Relaxed structures from a DFT study of these cases:
- As in place of one Al atom in the top plane of the Al/Rh-terminated RhAl(110) surface
- As in place of one Al atom 2.2 Å below the Al/Rh-terminated RhAl(110) surface
- As in place of one Al atom 4.3 Å below the Al/Rh-terminated RhAl(110) surface

They can include metastable forms, forms that only their symmetry keeps from distorting, and reference structures, such as a clean host or a free molecule. Many lattices were held, and may come from another functional. Learned potentials proposed many of the starting structures, and made any amorphous part.

A slab (35 Al, 1 As and 36 Rh atoms), relaxed in rev-vdW-DF2 with the first 24 atoms held:
72
Lattice="8.9631 0 0 -2.9877 8.4505 0 0 0 24.1" pbc="T T F"
Rh 4.482 0 5.5
Al 1.992 0.704 5.5
Rh -0.498 1.408 5.5
Al 5.975 2.113 5.5
Rh 3.486 2.817 5.5
Al 0.996 3.521 5.5
Rh -1.494 4.225 5.5
Al 4.979 4.929 5.5
Rh 2.49 5.634 5.5
Al 0 6.338 5.5
Rh -2.49 7.042 5.5
Al 3.984 7.746 5.5
Al 0 0 7.613
Rh 6.473 0.704 7.613
Al 3.984 1.408 7.613
Rh 1.494 2.113 7.613
Al -0.996 2.817 7.613
Rh 5.477 3.521 7.613
Al 2.988 4.225 7.613
Rh 0.498 4.929 7.613
Al -1.992 5.634 7.613
Rh 4.482 6.338 7.613
Al 1.992 7.042 7.613
Rh -0.498 7.746 7.613
Rh 4.482 0 9.72
Al 1.991 0.704 9.71
Rh -0.498 1.408 9.718
Al 5.977 2.113 9.71
Rh 3.485 2.817 9.72
Al 0.995 3.524 9.712
Rh -1.494 4.226 9.72
Al 4.979 4.932 9.712
Rh 2.49 5.634 9.73
Al 0.001 6.335 9.711
Rh -2.489 7.041 9.72
Al 3.985 7.744 9.712
Rh 6.48 0.704 11.815
Al 3.984 1.408 11.832
Rh 1.488 2.113 11.815
Al -0.992 2.82 11.839
Rh 5.483 3.526 11.812
Al 2.992 4.215 11.846
Rh 0.496 4.929 11.828
Al -1.992 5.634 11.845
Rh 4.484 6.339 11.828
Al 1.988 7.052 11.846
Rh -0.503 7.742 11.812
Al 5.972 8.448 11.839
Rh 4.471 0.01 13.896
Al 1.986 0.701 13.928
Rh -0.498 1.408 13.91
Al 5.982 2.116 13.928
Rh 3.497 2.807 13.896
Rh -1.489 4.228 13.912
Rh 2.49 5.634 13.89
Rh 6.469 7.04 13.912
Al 1.007 3.515 13.979
Al 4.981 4.92 13.981
Al -0.001 6.347 13.98
Al 3.974 7.752 13.978
Rh 6.426 0.749 15.951
Rh 1.542 2.068 15.951
Rh 5.487 3.465 15.956
Rh 0.508 4.931 15.972
Rh 4.472 6.336 15.972
Rh -0.507 7.802 15.956
Al 2.988 4.239 16.108
Al 1.992 7.029 16.108
Al 8.926 0.013 16.155
Al -0.958 2.805 16.155
Al -1.991 5.633 16.155
As 3.984 1.408 16.443

A slab (35 Al, 1 As and 36 Rh atoms), relaxed in rev-vdW-DF2 with the first 24 atoms held:
72
Lattice="8.9631 0 0 -2.9877 8.4505 0 0 0 24.1" pbc="T T F"
Rh 4.482 0 5.5
Al 1.992 0.704 5.5
Rh -0.498 1.408 5.5
Al 5.975 2.113 5.5
Rh 3.486 2.817 5.5
Al 0.996 3.521 5.5
Rh -1.494 4.225 5.5
Al 4.979 4.929 5.5
Rh 2.49 5.634 5.5
Al 0 6.338 5.5
Rh -2.49 7.042 5.5
Al 3.984 7.746 5.5
Al 0 0 7.613
Rh 6.473 0.704 7.613
Al 3.984 1.408 7.613
Rh 1.494 2.113 7.613
Al -0.996 2.817 7.613
Rh 5.477 3.521 7.613
Al 2.988 4.225 7.613
Rh 0.498 4.929 7.613
Al -1.992 5.634 7.613
Rh 4.482 6.338 7.613
Al 1.992 7.042 7.613
Rh -0.498 7.746 7.613
Rh 4.479 0.002 9.721
Al 1.993 0.702 9.715
Rh -0.497 1.409 9.726
Al 5.976 2.113 9.714
Rh 3.485 2.816 9.726
Al 0.995 3.523 9.715
Rh -1.491 4.223 9.721
Al 4.977 4.927 9.71
Rh 2.489 5.631 9.722
Al 0 6.338 9.707
Rh -2.489 7.045 9.722
Al 3.986 7.749 9.71
Al -0.001 0.002 11.844
Rh 6.475 0.708 11.827
Al 3.984 1.41 11.845
Rh 1.494 2.113 11.822
Al -0.996 2.816 11.845
Rh 5.476 3.517 11.827
Al 2.99 4.224 11.843
Rh 0.492 4.943 11.832
Al 6.937 5.62 11.803
Rh 4.482 6.338 11.827
Al 2.026 7.056 11.803
Rh -0.491 7.733 11.832
Rh 8.461 1.407 13.907
Rh 3.49 2.819 13.906
Rh -1.482 4.244 13.885
Rh 2.463 5.639 13.882
Rh -2.463 7.037 13.882
Rh 1.482 8.432 13.885
Al 1.975 0.755 13.984
Al 5.976 2.113 13.988
Al 1.013 3.471 13.984
Al 4.978 4.935 13.987
As 0 6.338 14.032
Al 3.986 7.741 13.987
Rh 6.477 0.699 15.971
Rh 1.494 2.113 15.995
Rh 5.475 3.527 15.971
Rh 0.493 4.937 15.951
Rh 4.482 6.338 15.969
Rh -0.492 7.738 15.951
Al 3.991 1.402 16.181
Al 7.96 2.824 16.181
Al 2.988 4.237 16.187
Al 5.976 8.439 16.187
Al 6.926 5.622 16.314
Al 2.038 7.054 16.314

A slab (35 Al, 1 As and 36 Rh atoms), relaxed in rev-vdW-DF2 with the first 24 atoms held:
72
Lattice="8.9631 0 0 -2.9877 8.4505 0 0 0 24.1" pbc="T T F"
Rh 4.482 0 5.5
Al 1.992 0.704 5.5
Rh -0.498 1.408 5.5
Al 5.975 2.113 5.5
Rh 3.486 2.817 5.5
Al 0.996 3.521 5.5
Rh -1.494 4.225 5.5
Al 4.979 4.929 5.5
Rh 2.49 5.634 5.5
Al 0 6.338 5.5
Rh -2.49 7.042 5.5
Al 3.984 7.746 5.5
Al 0 0 7.613
Rh 6.473 0.704 7.613
Al 3.984 1.408 7.613
Rh 1.494 2.113 7.613
Al -0.996 2.817 7.613
Rh 5.477 3.521 7.613
Al 2.988 4.225 7.613
Rh 0.498 4.929 7.613
Al -1.992 5.634 7.613
Rh 4.482 6.338 7.613
Al 1.992 7.042 7.613
Rh -0.498 7.746 7.613
Rh 4.481 0 9.72
Al 1.992 0.703 9.713
Rh 8.464 1.404 9.73
Al 5.977 2.11 9.713
Al 0.96 3.506 9.676
Rh -1.494 4.225 9.733
Al 5.016 4.944 9.676
Al -0.002 6.34 9.713
Rh -2.489 7.046 9.73
Al 3.984 7.748 9.713
Rh 3.481 2.831 9.75
Rh 2.495 5.619 9.75
Rh 6.48 0.706 11.828
Rh 1.504 2.129 11.822
Rh 5.458 3.527 11.822
Rh 0.518 4.923 11.822
Rh 4.471 6.321 11.822
Rh -0.505 7.744 11.828
Al 0 0 11.853
Al 4.002 1.356 11.851
Al 7.964 2.816 11.853
As 2.988 4.225 11.856
Al -1.988 5.634 11.853
Al 1.973 7.094 11.85
Rh 4.481 0 13.92
Rh -0.497 1.404 13.905
Rh 3.479 2.831 13.871
Rh -1.494 4.225 13.9
Rh 2.496 5.618 13.871
Rh -2.491 7.046 13.904
Al 1.991 0.704 13.995
Al 5.978 2.112 13.994
Al 0.954 3.504 14.035
Al 5.021 4.945 14.035
Al -0.003 6.338 13.993
Al 3.984 7.746 13.995
Rh 6.474 0.706 15.979
Rh 1.501 2.109 15.984
Rh 5.474 3.512 15.981
Rh 0.501 4.938 15.981
Rh 4.474 6.34 15.984
Rh -0.5 7.743 15.979
Al -0.001 -0.001 16.186
Al 3.983 1.406 16.197
Al -0.998 2.82 16.2
Al 2.987 4.225 16.2
Al -1.991 5.63 16.199
Al 1.991 7.043 16.197
